Relaxed crystal structures

ZrNi4Al8 (I4/mmm), relaxed in r2SCAN:
{"group": "I4/mmm", "cell": {"a": 8.43, "c": 5.024}, "sites": [["Zr", "2a", 0, 0, 0], ["Ni", "8f", 0.25, 0.25, 0.25], ["Al", "8i", 0.3399, 0, 0], ["Al", "8j", 0.2809, 0.5, 0]]}

Ni4CuAl8 (R-3m), relaxed in r2SCAN:
{"group": "R-3m", "cell": {"a": 4.01, "c": 39.321}, "sites": [["Cu", "3a", 0, 0, 0], ["Ni", "6c", 0, 0, 0.1231], ["Ni", "6c", 0, 0, 0.2469], ["Al", "6c", 0, 0, 0.062], ["Al", "6c", 0, 0, 0.1851], ["Al", "6c", 0, 0, 0.3102], ["Al", "6c", 0, 0, 0.4383]]}

CoNi4Al8 (R-3m), relaxed in r2SCAN:
{"group": "R-3m", "cell": {"a": 3.98, "c": 39.38}, "sites": [["Co", "3a", 0, 0, 0], ["Ni", "6c", 0, 0, 0.1228], ["Ni", "6c", 0, 0, 0.2466], ["Al", "6c", 0, 0, 0.0608], ["Al", "6c", 0, 0, 0.185], ["Al", "6c", 0, 0, 0.3112], ["Al", "6c", 0, 0, 0.438]]}

ScNi4Al8 (I4/mmm), relaxed in r2SCAN:
{"group": "I4/mmm", "cell": {"a": 8.447, "c": 5.016}, "sites": [["Sc", "2a", 0, 0, 0], ["Ni", "8f", 0.25, 0.25, 0.25], ["Al", "8i", 0.3404, 0, 0], ["Al", "8j", 0.2797, 0.5, 0]]}

LuNi4Al8 (I4/mmm), relaxed in r2SCAN:
{"group": "I4/mmm", "cell": {"a": 8.495, "c": 5.027}, "sites": [["Lu", "2a", 0, 0, 0], ["Ni", "8f", 0.25, 0.25, 0.25], ["Al", "8i", 0.3428, 0, 0], ["Al", "8j", 0.2789, 0.5, 0]]}

UFe4Al8 (I4/mmm), relaxed in r2SCAN:
{"group": "I4/mmm", "cell": {"a": 8.767, "c": 4.975}, "sites": [["U", "2a", 0, 0, 0], ["Fe", "8f", 0.25, 0.25, 0.25], ["Al", "8i", 0.3443, 0, 0], ["Al", "8j", 0.278, 0.5, 0]]}

UFe4Al8 (I4/mmm), relaxed in PBE:
{"group": "I4/mmm", "cell": {"a": 8.688, "c": 5.018}, "sites": [["U", "2a", 0, 0, 0], ["Fe", "8f", 0.25, 0.25, 0.25], ["Al", "8i", 0.3428, 0, 0], ["Al", "8j", 0.2805, 0.5, 0]]}

ZrCo4Al8 (I4/mmm), relaxed in r2SCAN:
{"group": "I4/mmm", "cell": {"a": 8.378, "c": 5.013}, "sites": [["Zr", "2a", 0, 0, 0], ["Co", "8f", 0.25, 0.25, 0.25], ["Al", "8i", 0.3365, 0, 0], ["Al", "8j", 0.2798, 0.5, 0]]}

ZrFe4Al8 (I4/mmm), no spin, relaxed in r2SCAN:
{"group": "I4/mmm", "cell": {"a": 8.512, "c": 4.893}, "sites": [["Zr", "2a", 0, 0, 0], ["Fe", "8f", 0.25, 0.25, 0.25], ["Al", "8i", 0.3394, 0, 0], ["Al", "8j", 0.2833, 0.5, 0]]}

HfNi4Al8 (I4/mmm), relaxed in r2SCAN:
{"group": "I4/mmm", "cell": {"a": 8.415, "c": 5.011}, "sites": [["Hf", "2a", 0, 0, 0], ["Ni", "8f", 0.25, 0.25, 0.25], ["Al", "8i", 0.3402, 0, 0], ["Al", "8j", 0.2817, 0.5, 0]]}

ZrNi4Al8 (R-3m), relaxed in r2SCAN:
{"group": "R-3m", "cell": {"a": 3.972, "c": 44.217}, "sites": [["Zr", "3a", 0, 0, 0], ["Ni", "6c", 0, 0, 0.1276], ["Ni", "6c", 0, 0, 0.2378], ["Al", "6c", 0, 0, 0.0717], ["Al", "6c", 0, 0, 0.183], ["Al", "6c", 0, 0, 0.2925], ["Al", "6c", 0, 0, 0.4443]]}
